Relaxed structures: HfLa on amorphous Al2O3

The learned potential PET-MAD made the oxide and the electrode by melting and quenching. DFT then relaxed the atoms toward forces of 0.1 eV/Å.

A periodic stack of oxide and electrode (Al58Hf21La20O87), relaxed in r2SCAN:
186
Lattice="10.5 0 0 0 10.5 0 0 0 27.5609" pbc="T T T"
O 0.713 6.457 0.084
O 8.945 5.612 0.282
O 6.324 6.671 0.307
O 8.783 8.177 0.271
Al 1.508 2.773 0.384
Al 8.403 10.041 0.367
O 3.235 2.303 0.698
O 1.749 9.279 0.82
Al 4.656 1.235 0.921
O 0.043 3.721 0.992
Al 5.048 5.652 0.991
O 4.053 10.039 1.071
O 0.649 1.196 1.214
O 3.453 6.267 1.222
Al 7.408 7.685 1.254
Al 10.407 5.456 1.441
O 7.023 9.341 1.494
Al 9.297 2.329 1.705
O 8.733 0.543 1.915
O 5.89 1.256 2.172
Al 2.721 9.568 2.264
O 7.871 3.331 2.376
O 5.815 4.974 2.373
O 1.174 5.952 2.614
Al 2.801 6.428 2.806
Al 7.069 10.483 2.843
Al 0.201 0.54 2.852
Al 7.678 5.066 2.925
O 7.402 6.946 2.861
O 9.413 5.404 3.03
O 2.076 0.329 3.32
O 10.241 2.207 3.338
Al 6.571 2.48 3.253
O 2.912 8.113 3.389
O 10.065 9.745 3.799
O 3.399 5.154 3.868
Al 5.204 4.881 4.042
O 6.083 9.321 3.98
O 5.136 3.088 4.103
Al 0.212 5.879 4.099
O 7.292 1.192 4.264
Al 6.667 7.661 4.295
O 7.085 4.67 4.572
O 5.366 6.53 4.788
Al 0.017 2.836 4.944
O 0.673 7.345 4.932
O 0.851 4.479 5.037
Al 2.308 0.608 5.07
Al 2.479 8.031 5.224
Al 0.036 8.981 5.239
O 4.078 0.865 5.439
Al 2.586 4.79 5.447
Al 5.205 9.938 5.437
O 1.154 1.737 5.716
Al 4.774 2.532 5.747
O 1.718 9.553 5.686
O 8.987 2.858 5.828
O 7.555 7.795 5.801
O 4.156 8.604 5.924
Al 7.652 1.31 6.086
Al 7.656 3.986 6.095
O 2.856 6.454 6.093
O 3.651 3.733 6.272
Al 4.551 6.923 6.324
O 6.433 2.672 6.442
O 6.519 10.316 6.518
O 9.739 9.225 6.734
Al 7.998 9.328 6.925
O 8.001 5.211 7.26
Al 7.271 6.776 7.281
O 5.552 6.555 7.656
La 10.452 0.858 7.871
O 7.624 8.205 8.258
La 8.75 4.506 9.708
La 5.509 8.379 9.687
La 2.251 4.393 9.916
La 5.45 4.631 9.856
La 8.157 1.217 10.007
La 2.122 7.957 9.977
La 2.771 1.205 10.104
La 8.975 8.13 10.252
Hf 0.425 10.116 11.43
Hf 0.14 2.64 11.649
Hf 7.015 6.485 12.137
Hf 3.931 6.615 12.178
Hf 0.01 5.838 12.257
Hf 3.875 9.566 12.282
Hf 7.069 9.717 12.468
La 5.335 2.06 12.769
Hf 8.293 3.79 12.958
Hf 2.285 4.226 13.161
Hf 1.959 1.102 13.47
Hf 1.615 8.204 13.526
Hf 9.362 0.661 13.64
Hf 9.011 8.061 13.896
Hf 5.32 4.895 14.031
Hf 5.633 7.88 14.434
Hf 0.126 2.945 14.987
Hf 0.441 5.783 15.183
Hf 7.899 5.726 15.332
Hf 7.384 10.059 15.597
Hf 3.053 3.386 15.693
La 3.95 0.161 15.785
La 7.459 2.631 15.963
La 2.998 7.027 16.251
La 0.659 10.256 16.26
La 5.293 4.902 17.203
La 9.534 7.558 17.659
La 6.158 8.193 17.76
La 1.243 3.921 18.32
Hf 8.431 4.466 18.306
La 5.176 1.607 18.444
La 8.774 0.943 18.742
Al 6.388 5.751 19.823
O 2.033 5.542 20.087
O 9.726 7.257 20.129
O 7.696 4.618 20.477
O 7.986 9.667 20.488
O 6.496 1.797 20.592
O 5.164 4.569 20.621
O 6.741 7.322 20.718
Al 0.605 6.367 20.822
Al 9.347 3.84 21.012
Al 3.535 5.21 21.003
Al 8.431 8.021 21.047
Al 6.86 0.217 21.378
Al 6.568 3.471 21.474
O 3.971 6.855 21.74
Al 5.411 7.946 21.745
O 5.264 9.755 21.783
O 10.452 5 21.927
O 1.222 7.46 22.105
O 8.316 3.072 22.296
O 2.802 4.332 22.428
O 4.557 2.059 22.602
O 8.915 7.647 22.752
O 7.601 0.475 22.871
Al 4.368 0.308 22.966
O 5.98 4.132 23.149
Al 2.722 6.985 23.086
Al 1.156 4.648 23.189
O 6.218 7.445 23.23
O 2.653 0.689 23.38
Al 2.981 2.649 23.405
Al 8.26 1.875 23.57
Al 0.053 7.475 23.621
O 1.27 3.02 23.837
Al 5.719 5.761 23.751
O 3.139 8.567 23.902
Al 5.486 2.463 24.14
O 1.359 6.169 24.092
Al 7.841 7.523 24.224
O 0.34 9.231 24.186
O 4.117 6.234 24.306
O 5.289 0.493 24.446
Al 1.995 9.88 24.356
O 9.643 1.246 24.5
O 7.098 2.305 24.852
O 3.962 2.997 24.945
O 7.785 9.182 24.914
Al 9.421 10.025 25.02
O 6.903 6.156 25.067
O 9.47 7.161 25.15
Al 0.229 2.517 25.165
Al 4.099 7.734 25.192
Al 6.279 10.014 25.518
O 9.929 3.973 25.558
O 4.979 8.929 26.116
O 2.268 10.082 26.082
O 1.135 1.83 26.47
O 3.027 7.453 26.549
Al 6.543 5.441 26.579
Al 7.128 2.162 26.688
Al 3.942 3.298 26.744
O 9.863 10.138 26.741
O 7.194 0.317 26.802
O 7.319 3.972 26.767
Al 9.693 6.987 26.885
Al 9.075 3.967 27.043
O 4.886 4.843 26.998
O 5.365 2.117 27.105
O 2.354 4.252 27.063
Al 3.268 9.142 27.22
Al 0.97 0.157 27.304
Al 2.363 6.001 27.286
O 8.744 2.27 27.544

A periodic stack of oxide and electrode (Al58Hf21La20O87), relaxed in r2SCAN:
186
Lattice="10.5 0 0 0 10.5 0 0 0 27.1298" pbc="T T T"
O 2.251 1.584 0.128
O 7.022 2.475 0.172
O 6.76 7.495 0.542
Al 8.192 1.208 0.629
Al 2.094 7.805 0.712
O 2.125 9.596 0.675
O 4.034 7.846 0.935
Al 0.256 9.787 0.876
O 5 3.572 1.077
Al 6.85 4.102 1.136
O 0.192 3.057 1.173
Al 1.301 4.526 1.29
O 2.143 6.217 1.516
O 0.344 8.101 1.548
Al 2.361 0.641 1.577
O 10.285 5.237 2.075
O 0.745 0.426 2.227
O 8.567 0.663 2.186
O 6.485 5.479 2.33
Al 7.084 7.121 2.285
Al 9.605 3.627 2.446
Al 4.035 3.242 2.532
O 7.859 3.542 2.477
Al 4.364 8.055 2.648
O 3.586 1.457 2.69
O 2.492 4.104 2.718
Al 10.3 6.888 2.68
O 6.054 8.339 3.079
Al 2.5 5.825 3.184
O 8.613 7.205 3.175
Al 9.881 0.819 3.301
O 3.515 9.319 3.558
O 3.973 6.621 3.669
O 9.949 2.565 3.841
Al 6.901 4.409 3.91
O 1.094 6.596 3.93
O 4.956 3.701 3.991
Al 4.097 0.464 4.066
O 9.871 10.134 4.498
O 5.819 0.322 4.597
O 8.854 4.991 4.685
Al 6.243 9.087 4.721
O 6.596 5.995 4.906
Al 8.306 6.713 4.978
O 7.345 2.992 5.082
Al 9.102 3.335 5.217
Al 4.941 6.47 5.233
Al 3.214 8.913 5.41
O 7.662 8.506 5.484
O 3.241 0.182 5.609
Al 4.094 3.64 5.633
O 4.887 8.238 5.588
Al 0.873 6.749 5.681
Al 6.467 1.629 5.773
O 9.782 7.444 5.787
Al 9.312 9.206 5.78
O 2.53 2.864 6.128
O 4.104 5.292 6.18
O 2.157 7.829 6.205
O 4.912 2.233 6.334
O 1.077 5.249 6.493
O 10.004 2.739 6.633
O 7.52 0.948 6.943
Al 3.342 1.387 6.995
Al 1.103 3.566 6.978
O 9.682 10.091 7.231
Al 9.164 1.337 7.629
La 2.693 5.984 8.303
O 1.662 3.817 8.64
La 7.251 9.701 8.883
La 0.53 9.723 9.19
La 3.679 9.679 9.467
La 6.715 4.128 10.095
La 3.18 2.633 10.205
La 9.184 6.928 10.186
La 0.057 3.898 10.548
La 8.75 1.036 10.857
La 4.744 7.219 10.967
Hf 1.579 7.433 11.389
La 6.013 0.669 12.144
Hf 1.195 0.786 12.168
Hf 7.178 6.475 12.72
Hf 2.756 4.976 12.816
Hf 9.86 8.906 12.757
Hf 8.339 3.706 13.141
Hf 3.374 9.502 13.064
Hf 10.05 6.054 13.405
Hf 5.534 4.153 13.635
Hf 3.5 1.954 13.801
Hf 9.097 0.919 14.037
Hf 0.739 3.099 14.165
Hf 1.716 7.527 14.443
Hf 4.64 6.928 14.477
Hf 7.056 9.042 14.468
Hf 1.252 0.104 15.045
Hf 6.524 1.698 15.127
Hf 3.364 4.313 15.691
Hf 9.663 8.2 15.745
La 7.178 5.933 15.935
Hf 8.985 3.276 16.032
La 4.408 9.96 16.126
Hf 0.576 5.383 16.255
La 8.687 0.595 17.473
La 1.453 2.366 17.735
La 1.702 8.459 17.715
La 5.88 3.142 18.056
La 6.28 8.496 18.244
La 3.174 5.727 18.629
La 9.212 5.427 18.83
Al 3.656 10.316 19.288
O 7.168 10.414 19.662
O 4.553 1.471 19.863
O 1.983 10.072 19.862
O 7.976 7.959 20.001
O 2.093 2.637 20.184
O 9.738 0.751 20.283
O 4.673 4.208 20.287
Al 8.787 2.41 20.355
O 9.974 3.807 20.483
Al 8.56 9.668 20.53
Al 5.882 0.563 20.676
O 4.763 9.636 20.658
Al 3.742 2.757 20.767
Al 0.642 10.296 20.905
O 5.521 6.957 21.111
Al 1.058 3.646 21.174
Al 7.351 6.947 21.226
O 10.079 8.919 21.326
Al 5.483 5.198 21.448
O 7.283 5.147 21.481
O 2.199 4.91 21.59
Al 4.569 8.322 21.765
O 6.069 1.393 22.198
O 8.408 2.534 22.236
O 8.05 10.041 22.221
O 1.154 0.098 22.619
O 3.861 2.866 22.573
Al 8.239 4.232 22.706
O 0.753 2.901 22.806
O 7.983 7.411 22.764
O 3.136 8.484 22.809
Al 3.189 4.497 22.951
Al 9.203 8.762 22.956
Al 7.732 1.065 23.107
O 4.813 5.266 23.12
O 5.53 8.735 23.207
O 9.622 4.949 23.539
Al 1.669 9.137 23.51
Al 0.458 1.367 23.635
Al 5.091 1.931 23.651
O 0.217 8.219 23.873
Al 6.91 8.063 24.034
O 9.356 0.8 24.145
Al 0.547 4.106 24.09
O 4.03 0.642 24.208
O 7.306 4.395 24.247
Al 4.125 9.343 24.216
O 2.137 4.887 24.319
O 6.591 1.102 24.538
O 8.258 8.999 24.627
Al 5.641 5.041 24.756
O 2.484 9.538 25.043
O 1.42 1.66 25.054
O 5.026 3.321 25.116
O 6.533 6.755 25.19
Al 8.781 4.671 25.316
O 10.157 3.557 25.551
Al 0.099 7.648 25.567
Al 2.868 0.759 25.715
O 5.214 8.985 25.676
Al 9.035 10.306 25.658
O 9.328 6.434 25.785
Al 6.037 0.083 25.9
Al 2.604 5.519 25.938
O 4.346 5.972 25.924
O 1.665 7.054 26.207
O 10.175 9.126 26.415
Al 7.758 6.663 26.52
O 4.676 0.962 26.645
Al 0.667 2.401 26.668
Al 5.304 2.591 26.74
Al 5.142 7.473 26.684
O 7.553 10.395 26.736
O 1.937 4.208 26.839
O 9.821 1.026 26.89
O 7.647 4.934 26.854

A periodic stack of oxide and electrode (Al58Hf21La20O87), relaxed in r2SCAN:
186
Lattice="10.5 0 0 0 10.5 0 0 0 27.8538" pbc="T T T"
O 8.554 8.549 0.253
O 6.266 0.279 0.518
O 0.786 1.016 0.486
O 5.937 7.661 0.608
O 8.447 2.115 0.712
Al 6.65 6.099 0.816
Al 6.876 9.108 0.811
Al 9.616 7.327 0.981
Al 2.307 1.613 1.427
Al 9.993 1.736 1.442
Al 3.579 6.247 1.355
O 5.13 5.223 1.455
Al 2.133 8.923 1.596
Al 7.302 1.135 1.937
O 8.173 6.498 1.853
O 0.638 7.855 1.89
O 3.271 2.967 2.11
O 3.414 7.847 2.327
O 2.428 0.042 2.375
O 6.19 2.424 2.371
Al 4.948 3.599 2.363
O 2.332 5.435 2.44
O 7.247 9.774 2.455
O 0.811 2.36 2.643
O 9.059 1.154 2.861
Al 1.201 6.612 3.144
Al 2.523 3.815 3.516
O 10.182 5.818 3.519
Al 8.437 6.146 3.53
O 4.323 4.306 3.919
Al 10.295 1.632 4.003
Al 2.46 0.455 4.102
Al 3.808 8.027 4.135
Al 7.164 9.161 4.09
O 8.161 4.605 4.409
O 8.248 7.67 4.433
O 5.674 8.221 4.397
O 1.859 7.588 4.464
O 2.946 2.083 4.565
O 0.782 0.324 4.766
O 3.527 9.724 4.766
O 1.489 4.569 4.861
Al 10.076 4.657 4.912
O 10.06 2.861 5.206
O 7.433 10.499 5.154
Al 4.539 5.106 5.439
O 4.069 6.777 5.462
O 5.848 2.545 5.682
Al 7.139 3.916 5.723
Al 4.076 2.354 5.916
O 6.168 5.42 6.024
Al 5.727 7.419 6.052
Al 8.801 7.444 6.135
Al 1.372 7.621 6.172
Al 6.989 1.207 6.283
O 9.597 5.83 6.26
O 10.239 8.466 6.314
Al 0.457 10.108 6.397
O 3.624 4.004 6.499
Al 3.657 9.821 6.546
Al 1.961 4.614 6.603
O 8.055 2.658 6.723
O 7.263 7.888 6.932
O 2.005 9.206 6.861
O 3.849 0.988 6.995
Al 9.901 2.547 7.02
O 4.893 8.717 7.137
O 1.786 6.272 7.194
O 10.295 0.846 7.395
O 0.848 3.575 7.441
O 6.688 0.419 7.829
Al 6.494 9.137 8.231
La 10.093 5.451 8.795
La 3.479 7.459 9.251
La 4.326 0.857 9.546
La 8.01 1.758 9.594
La 1.25 2.307 9.724
La 6.63 6.18 9.763
La 0.361 9.53 10.191
Hf 6.336 9.203 11.25
La 0.941 5.589 11.552
La 4.022 4.303 11.683
Hf 7.994 4.553 11.8
Hf 8.746 7.578 12.003
Hf 3.66 8.876 12.369
La 5.357 1.586 12.531
Hf 10.255 2.622 12.735
Hf 8.695 0.031 12.827
Hf 2.184 0.918 13.091
Hf 6.055 6.721 13.153
Hf 0.655 8.865 13.367
Hf 9.789 5.328 13.967
Hf 2.94 6.5 14.134
Hf 5.879 9.595 14.342
La 7.665 2.669 14.414
Hf 1.88 3.696 14.52
Hf 8.668 8.666 15.033
Hf 4.955 4.624 15.132
Hf 0.187 0.757 15.261
Hf 2.751 9.341 15.37
Hf 7.609 5.984 15.741
Hf 0.538 7.136 15.881
Hf 5.067 7.4 16.292
La 3.758 1.834 16.351
La 9.938 4.067 16.907
Hf 2.786 5.437 16.887
La 7.577 0.993 17.359
La 8.076 7.771 18.079
La 0.63 9.057 18.493
La 5.921 5.095 18.613
La 0.627 1.894 18.833
O 8.667 2.287 19.04
La 4.311 9.545 19.24
La 0.838 5.621 19.449
Al 8.538 9.995 20.386
O 10.158 0.264 20.478
O 2.685 0.281 20.656
Al 8.134 2.429 20.688
O 6.992 6.308 20.853
O 6.845 3.694 21.043
O 2.556 6.058 21.102
Al 2.54 7.824 21.168
O 5.788 9.176 21.154
O 7.617 0.842 21.321
Al 1.083 0.066 21.443
O 4.963 1.46 21.367
O 9.738 6.02 21.405
Al 10.033 7.816 21.525
O 1.301 1.994 21.585
Al 8.152 5.106 21.576
Al 3.135 1.722 21.68
O 9.236 3.421 21.671
O 3.635 3.53 21.717
Al 6.796 7.827 21.696
O 8.408 8.644 21.704
Al 5.379 3.117 21.838
Al 6.069 0.213 21.957
Al 2.757 4.934 22.381
Al 0.26 3.059 22.475
O 1.046 4.62 22.829
O 2.956 8.01 22.995
O 0.955 10.116 23.13
O 0.125 7.529 23.266
O 8.311 5.548 23.353
Al 10.188 5.812 23.391
O 6.108 7.447 23.356
O 3.12 1.341 23.476
O 5.586 3 23.582
O 5.671 0.134 23.654
O 3.886 5.481 23.679
Al 4.332 7.243 23.872
Al 1.455 8.492 24.018
O 0.293 2.358 24.08
Al 1.592 0.833 24.29
Al 4.665 1.585 24.388
Al 7.203 6.436 24.447
Al 4.936 4.309 24.648
O 10.42 5.243 25.119
O 6.042 5.454 25.224
Al 5.626 9.652 25.173
O 2.079 9.707 25.277
O 3.924 3.072 25.385
O 1.801 7.216 25.415
O 4.428 8.264 25.365
Al 0.198 3.427 25.516
O 8.406 6.992 25.659
O 4.808 0.563 25.883
O 7.128 9.346 25.873
O 1.506 1.525 25.971
O 10.12 9.647 26.216
Al 8.662 8.73 26.299
O 9.167 3.583 26.379
Al 2.887 8.276 26.367
Al 9.067 5.481 26.467
Al 2.718 2.689 26.558
O 1.597 4.079 26.579
Al 1.39 5.932 26.607
Al 1.062 10.412 26.814
O 6.172 2.733 27.016
Al 5.242 1.345 27.409
Al 7.74 3.261 27.4
O 7.652 5.069 27.622
O 10.316 6.25 27.565
O 2.831 6.605 27.619
O 2.232 9.277 27.736
O 3.473 1.735 27.851

A periodic stack of oxide and electrode (Al58Hf21La20O87), relaxed in r2SCAN:
186
Lattice="10.5 0 0 0 10.5 0 0 0 27.1098" pbc="T T T"
O 8.319 0.32 0.126
Al 4.928 5.114 0.148
O 5.285 3.3 0.415
O 5.954 6.518 0.371
Al 7.803 6.895 0.356
O 3.204 5.232 0.583
O 3.608 8.433 0.616
O 4.41 0.727 0.909
Al 5.399 8.323 0.852
Al 2.112 7.479 1.013
O 7.211 8.594 0.988
Al 2.81 10.107 1.038
Al 0.664 2.053 1.092
O 0.84 6.158 1.073
Al 6.806 3.033 1.333
O 1.472 3.46 1.606
O 1.425 9.024 1.737
Al 8.436 0.6 1.827
O 1.976 1.05 1.75
O 8.766 6.828 1.857
O 6.859 1.414 2.136
O 9.764 1.766 2.141
Al 2.038 5.085 2.165
O 6.963 4.39 2.32
O 5.236 9.328 2.438
O 9.082 9.617 2.429
Al 5.282 0.589 2.522
O 2.743 6.775 2.646
Al 7.977 8.199 2.682
Al 2.625 2.438 2.816
Al 0.217 9.181 3.049
O 3.332 4.077 3.084
Al 9.855 6.142 3.087
O 6.394 7.187 3.075
O 4.12 1.554 3.446
O 0.702 5.122 3.621
Al 6.856 5.547 3.6
Al 10.323 1.562 3.812
O 10.164 7.722 3.847
Al 5.874 8.693 4.04
O 1.387 2.305 4.141
O 8.495 5.867 4.296
Al 3.108 7.226 4.279
O 0.315 10.426 4.274
O 5.859 0.043 4.5
O 7.683 8.647 4.516
O 8.744 1.279 4.593
Al 3.998 4.373 4.667
O 5.591 5.092 4.799
O 4.559 8.01 4.989
O 2.143 8.428 5.111
Al 4.587 1.407 5.221
O 2.897 5.695 5.246
Al 7.239 0.759 5.41
Al 1.136 5.158 5.373
Al 8.903 7.385 5.407
O 3.621 2.936 5.625
Al 9.756 0.139 5.801
Al 1.971 2.101 5.845
O 3.224 0.503 6.045
O 6.096 1.944 6.049
O 0.223 6.465 6.104
Al 0.897 8.069 6.308
O 9.853 8.912 6.312
Al 3.357 9.154 6.402
O 0.354 1.401 6.508
O 1.234 3.754 6.47
La 5.614 6.461 6.799
O 8.236 0.375 6.852
O 1.898 8.777 7.565
Al 0.15 2.861 7.702
O 9.162 3.921 7.765
Al 8.443 5.725 7.98
La 7.191 2.539 8.054
La 3.526 0.79 8.827
La 9.309 9.698 8.784
La 2.946 4.114 8.854
La 6.035 8.696 9.499
La 2.504 7.617 9.551
Hf 1.013 1.745 10.372
La 9.635 4.053 10.423
La 5.698 4.891 10.66
Hf 6.074 1.236 11.223
La 9.414 7.152 11.308
Hf 8.934 0.829 11.527
Hf 3.986 9.806 11.501
Hf 3.319 2.152 12.105
Hf 2.006 4.909 12.2
Hf 1.125 10.118 12.439
Hf 6.921 9.173 12.613
Hf 4.321 7.13 12.679
Hf 7.694 3.344 12.933
Hf 0.255 2.377 13.427
Hf 6.957 6.2 13.655
Hf 4.74 4.212 13.821
Hf 9.947 5.366 14.034
Hf 1.698 7.547 13.984
Hf 9.427 8.546 14.044
La 4.479 10.224 14.438
Hf 8.304 0.81 14.548
Hf 1.975 4.758 15.141
Hf 2.874 2.025 15.188
Hf 0.749 10.281 15.431
Hf 4.286 6.708 15.632
La 7.645 3.93 16.008
La 6.953 8.598 16.086
La 0.24 2.353 16.908
La 0.401 6.906 17.037
La 3.695 4.186 17.69
La 3.402 10.116 17.75
La 8.846 9.852 18.123
La 6.206 2.122 18.557
La 6.991 6.639 18.593
O 9.609 5.965 18.982
Al 8.974 4.258 19.216
O 2.527 0.181 19.915
O 10.119 0.376 19.966
Al 3.573 1.606 20.348
O 8.695 8.173 20.332
O 10.148 3.276 20.441
O 7.644 4.739 20.424
Al 10.079 6.952 20.377
O 0.991 8.163 20.384
Al 1.031 9.946 20.416
O 7.688 2.082 20.565
O 5.185 3.3 20.707
Al 9.357 1.701 20.804
O 1.146 5.783 20.836
O 2.549 3.183 21.001
O 6.323 7.178 21.057
Al 1.017 4.067 21.208
O 3.669 5.863 21.359
Al 2.215 7.117 21.381
Al 6.78 3.32 21.516
Al 3.94 4.137 21.621
O 3.576 8.36 21.598
Al 7.542 8.455 21.648
Al 7.614 5.9 21.834
O 9.425 6.089 21.825
Al 4.803 7.095 22.008
O 3.964 0.955 22.209
O 7.087 9.953 22.243
O 1.415 10.218 22.16
Al 3.178 9.88 22.421
O 9.411 1.13 22.546
O 6.654 4.699 22.681
O 6.566 2.087 22.986
O 0.678 4.343 22.963
O 7.748 7.345 23.048
Al 0.159 6.063 23.073
O 1.432 7.323 23.121
Al 7.705 0.74 23.172
Al 0.378 0.503 23.317
O 4.342 3.65 23.287
Al 4.858 1.943 23.428
O 4.997 6.657 23.631
O 1.145 1.902 24.137
Al 5.459 5.059 24.109
O 3.266 9.28 24.131
Al 0.393 3.48 24.456
O 9.84 6.244 24.607
Al 8.12 6.77 24.626
Al 1.649 8.433 24.622
O 0.675 9.971 24.708
O 8.003 0.412 24.893
O 9.237 3.127 24.952
O 4.727 1.187 25.088
O 7.091 5.294 25.092
Al 4.209 9.955 25.493
O 4.389 4.762 25.579
Al 1.526 1.024 25.664
O 1.111 4.593 25.68
Al 8.264 4.265 25.92
O 8.074 7.927 25.917
Al 8.803 1.586 26.063
O 1.412 7.479 26.107
Al 2.754 4.298 26.233
O 2.733 2.517 26.293
O 5.648 9.322 26.271
Al 7.448 9.556 26.336
Al 0.239 6.086 26.402
O 2.672 10.393 26.364
O 0.111 1.563 26.613
Al 4.354 1.956 26.747
O 8.996 5.572 26.83
O 7.878 2.913 27.003

A periodic stack of oxide and electrode (Al58Hf21La20O87), relaxed in r2SCAN:
186
Lattice="10.5 0 0 0 10.5 0 0 0 26.2402" pbc="T T T"
Al 7.267 4.156 0.124
Al 6.29 7.201 0.226
O 10.341 9.845 0.152
O 7.837 8.231 0.395
Al 10.221 3.133 0.672
O 2.084 5.544 0.743
O 7.1 5.724 0.948
Al 0.481 6.067 0.986
O 4.734 1.437 1.335
O 9.409 1.637 1.262
O 1.504 2.95 1.347
Al 7.608 1.581 1.505
O 4.293 4.274 1.472
O 2.72 9.225 1.487
Al 5.246 10.126 1.505
O 6.792 3.223 1.567
O 6.969 10.41 1.577
O 10.104 4.661 1.71
Al 10.221 0.121 1.778
O 5.763 8.168 1.823
Al 5.164 2.949 2.237
Al 2.965 5.169 2.183
O 0.561 7.381 2.199
Al 7.605 8.863 2.244
O 1.16 0.738 2.522
Al 7.412 5.655 2.701
Al 2.11 8.046 2.663
O 9.317 9.408 2.684
O 3.334 6.807 2.854
Al 2.726 0.021 2.999
O 8.131 7.24 2.956
Al 1.652 2.516 3.063
O 4.481 10.049 3.104
Al 4.971 7.339 3.227
O 7.844 1.64 3.313
Al 9.872 4.361 3.482
O 5.864 5.851 3.53
Al 9.771 7.666 3.457
O 2.375 4.284 3.608
O 8.13 4.281 3.57
O 3.083 1.668 3.715
O 0.195 2.895 4.048
O 5.517 3.192 3.959
O 1.992 9.203 4.008
O 10.114 5.918 4.15
O 7.034 9.61 4.161
Al 8.174 0.394 4.548
Al 7.279 2.9 4.508
Al 5.344 9.833 4.637
O 4.921 8.108 4.818
Al 5.503 4.725 4.877
O 9.843 0.278 5.115
O 10.341 8.135 5.067
Al 2.585 4.638 5.4
Al 0.805 9.646 5.412
Al 3.242 1.536 5.513
O 4.114 5.583 5.532
O 7.462 1.562 5.705
Al 0.054 1.91 5.655
O 4.543 0.365 5.808
O 1.605 0.88 5.778
Al 10.392 6.49 5.791
O 6.882 4.259 5.86
O 3.202 3.165 6.164
O 1.325 5.539 6.214
Al 4.721 7.118 6.271
O 9.127 6.235 6.985
O 6.197 6.665 7.058
O 1.171 9.141 7.087
Al 7.465 5.4 7.275
O 3.778 7.928 7.463
La 7.998 2.271 7.874
Al 2.124 8.136 8.23
La 4.918 10.2 8.256
La 0.856 0.602 8.5
La 0.596 4.82 8.553
La 4.062 3.246 8.697
La 8.917 7.774 9.063
La 5.061 6.733 9.496
Hf 7.652 4.484 10.148
Hf 6.145 1.765 10.712
Hf 10.1 2.796 10.946
La 3.046 0.569 11.02
La 8.637 10.304 11.083
La 1.503 7.882 11.33
Hf 5.29 4.389 11.888
Hf 7.157 6.79 12.02
Hf 5.629 9.356 12.061
Hf 9.801 5.62 12.369
La 2.276 4.072 12.541
La 0.387 0.685 13.218
La 7.822 3.103 13.214
Hf 4.931 1.668 13.411
Hf 4.261 6.888 13.433
Hf 9.106 8.308 13.92
Hf 3.308 9.619 14.119
Hf 7.507 0.281 14.363
Hf 1.322 6.859 14.497
Hf 7.841 5.68 14.814
Hf 0.095 4.007 14.89
Hf 4.935 4.296 14.985
Hf 6.097 8.38 14.967
Hf 2.675 2.178 15.349
Hf 5.114 0.699 16.229
Hf 3.459 7.63 16.29
La 1.13 10.333 16.429
Hf 2.518 4.801 16.646
La 7.846 2.968 16.759
La 10.113 6.184 17.344
La 8.005 9.571 17.335
La 5.839 6.13 17.722
Al 0.655 2.974 17.836
Al 4.35 9.375 18.324
O 9.683 3.912 18.525
O 2.204 4.002 18.754
La 3.838 2.059 19.152
La 1.361 8.885 19.483
O 7.119 4.431 19.835
O 7.517 9.731 19.75
Al 8.748 3.852 19.99
Al 2.567 5.221 19.985
O 3.784 8.932 20.024
O 1.385 6.536 20.081
O 6.449 7.029 20.052
O 9.406 7.62 20.242
O 8.591 2.087 20.311
Al 7.729 8.138 20.464
Al 7.309 0.773 20.578
O 4.284 5.15 20.597
Al 6.05 5.469 20.726
O 0.619 0.315 20.85
O 5.763 1.389 21.017
O 9.839 4.82 21.133
Al 10.436 6.52 21.093
Al 9.792 1.29 21.358
O 2.126 4.532 21.722
Al 3.815 8.495 21.72
O 3.088 1.38 21.817
O 8.475 0.273 21.983
O 2.073 8.921 21.993
Al 1.84 0.25 22.108
Al 0.529 4.064 22.257
O 7.594 8.168 22.267
Al 4.707 1.631 22.394
O 10.428 2.447 22.513
Al 3.717 4.99 22.482
O 6.371 5.497 22.504
O 3.922 6.924 22.587
O 4.797 3.451 22.679
O 4.637 9.618 22.748
O 0.341 6.941 22.828
Al 8.44 9.465 23.132
Al 6.907 6.965 23.354
O 7.693 2.888 23.503
Al 6.303 3.964 23.455
Al 1.101 8.529 23.483
O 1.041 10.384 23.639
O 10.358 4.548 23.821
O 5.405 1.2 24.026
O 9.72 8.742 24.11
Al 9.511 2.961 24.194
Al 9.853 6.178 24.182
Al 5.509 9.679 24.218
O 3.491 5.244 24.281
O 8.145 6.324 24.333
O 7.233 10.009 24.257
Al 7.44 1.288 24.385
O 9.21 1.164 24.527
Al 3.918 6.994 24.465
O 5.757 7.809 24.486
O 2.534 8.258 24.772
Al 0.308 0.593 25.091
O 5.955 4.266 25.176
O 0.576 2.482 25.344
O 3.736 2.873 25.576
O 2.107 0.586 25.837
Al 5.051 1.642 25.767
O 8.877 3.691 25.825
Al 4.242 4.688 25.839
O 10.301 6.851 25.806
Al 9.377 8.424 25.847
O 4.674 9.985 25.907
O 6.844 1.69 25.982
Al 2.87 9.533 26.005
Al 2.188 2.311 26.105
O 4.63 6.487 26.126
